Relaxed crystal structures

PSCl3 (R3m), relaxed in r2SCAN+D4:
{"group": "R3m", "cell": {"a": 9.071, "c": 6.209}, "sites": [["P", "3a", 0, 0, 0], ["S", "3a", 0, 0, 0.306], ["Cl", "9b", -0.1152, 0.1152, -0.1417]]}

SCl4 (R3m), relaxed in r2SCAN+D4:
{"group": "R3m", "cell": {"a": 7.257, "c": 8.979}, "sites": [["S", "3a", 0, 0, 0], ["Cl", "3a", 0, 0, 0.4116], ["Cl", "9b", -0.1456, 0.1456, -0.1017]]}

SOCl2 (Cm), relaxed in r2SCAN+D4:
{"group": "Cm", "cell": {"a": 5.841, "b": 10.46, "c": 4.309, "beta": 131.71}, "sites": [["S", "2a", 0, 0, 0], ["O", "2a", 0.3277, 0, 0.2535], ["Cl", "4b", -0.1052, 0.1517, 0.2086]]}

(SOCl2)2(Cl2) (C2/m), relaxed in r2SCAN+D4:
{"group": "C2/m", "cell": {"a": 14.332, "b": 8.742, "c": 4.379, "beta": 101.15}, "sites": [["S", "4i", 0.2792, 0, 0.5546], ["O", "4i", 0.2564, 0, 0.862], ["Cl", "8j", 0.3751, 0.1793, 0.542], ["Cl", "4i", 0.0639, 0, 0.9401]]}

(SOCl2)2(Cl2) (C2/m), relaxed in r2SCAN:
{"group": "C2/m", "cell": {"a": 14.73, "b": 8.902, "c": 4.453, "beta": 97.61}, "sites": [["S", "4i", 0.278, 0, 0.5516], ["O", "4i", 0.2547, 0, 0.8568], ["Cl", "8j", 0.3705, 0.1764, 0.5231], ["Cl", "4i", 0.0643, 0, 0.9498]]}

SCl3 (C2/m), relaxed in r2SCAN+D4:
{"group": "C2/m", "cell": {"a": 11.816, "b": 8.899, "c": 4.069, "beta": 89.72}, "sites": [["S", "4i", 0.2893, 0, 0.5485], ["Cl", "8j", 0.367, 0.1781, 0.7523], ["Cl", "4i", 0.0828, 0, 0.8785]]}

SCl4 (P2/c), relaxed in r2SCAN+D4:
{"group": "P2/c", "cell": {"a": 5.938, "b": 4.214, "c": 14.851, "beta": 132.44}, "sites": [["S", "2e", 0, 0.2572, 0.25], ["Cl", "4g", 0.3657, 0.5425, 0.3479], ["Cl", "4g", -0.0023, 0.0661, 0.0686]]}

(NS2Cl2)(BCl4) (Cm), relaxed in r2SCAN+D4:
{"group": "Cm", "cell": {"a": 7.563, "b": 9.551, "c": 10.6, "beta": 140.89}, "sites": [["N", "2a", 0, 0, 0], ["S", "4b", 0.0197, 0.1562, 0.0443], ["Cl", "4b", 0.1482, 0.1804, 0.2956], ["Cl", "4b", 0.3104, 0.1593, 0.6872], ["B", "2a", 0.2275, 0, 0.7354], ["Cl", "2a", 0.4574, 0, 1.0072], ["Cl", "2a", 0.8558, 0, 0.5761]]}

(SOCl2)2(Cl2) (P-1), relaxed in r2SCAN+D4:
{"group": "P-1", "cell": {"a": 4.202, "b": 5.758, "c": 11.189, "alpha": 104.29, "beta": 80.35, "gamma": 90.85}, "sites": [["S", "2i", 0.1622, 0.4503, 0.3035], ["O", "2i", 0.3852, 0.2536, 0.2902], ["Cl", "2i", 0.3136, 0.6098, 0.1568], ["Cl", "2i", 0.282, 0.7329, 0.4477], ["Cl", "2i", 0.8385, 0.0642, 0.0774]]}

(SOCl2)2(Cl2) (P2/c), relaxed in r2SCAN+D4:
{"group": "P2/c", "cell": {"a": 4.166, "b": 5.722, "c": 22.204, "beta": 102.46}, "sites": [["S", "4g", 0.4657, 0.5457, 0.4024], ["O", "4g", 0.6763, 0.3508, 0.3963], ["Cl", "4g", 0.478, 0.7773, 0.3307], ["Cl", "4g", 0.7287, 0.7572, 0.4742], ["Cl", "4g", 0.919, 0.2727, 0.2892]]}

(SOCl2)2(Cl2) (P2/c), relaxed in r2SCAN+D3:
{"group": "P2/c", "cell": {"a": 4.146, "b": 5.703, "c": 22.167, "beta": 102.39}, "sites": [["S", "4g", 0.4649, 0.5447, 0.4025], ["O", "4g", 0.6762, 0.3487, 0.3965], ["Cl", "4g", 0.478, 0.7761, 0.3305], ["Cl", "4g", 0.7295, 0.7577, 0.4741], ["Cl", "4g", 0.9189, 0.2709, 0.2893]]}

(SOCl2)2(Cl2) (P21/c), relaxed in r2SCAN+D4:
{"group": "P2_1/c", "cell": {"a": 4.531, "b": 5.712, "c": 20.982, "beta": 105.56}, "sites": [["S", "4e", 0.4606, 0.2829, 0.1527], ["O", "4e", 0.6422, 0.0879, 0.141], ["Cl", "4e", 0.4243, 0.52, 0.0761], ["Cl", "4e", 0.7532, 0.4844, 0.2279], ["Cl", "4e", 0.9013, 0.0199, 0.037]]}

(SOCl2)2(Cl2) (P-1), relaxed in r2SCAN+D4:
{"group": "P-1", "cell": {"a": 3.861, "b": 7.926, "c": 9.867, "alpha": 112.67, "beta": 68.7, "gamma": 88.15}, "sites": [["S", "2i", 0.8992, 0.873, 0.1424], ["O", "2i", 0.0566, 0.0396, 0.162], ["Cl", "2i", 0.9363, 0.793, 0.3168], ["Cl", "2i", 0.3069, 0.6566, -0.0611], ["Cl", "2i", -0.0047, 0.3783, 0.4178]]}
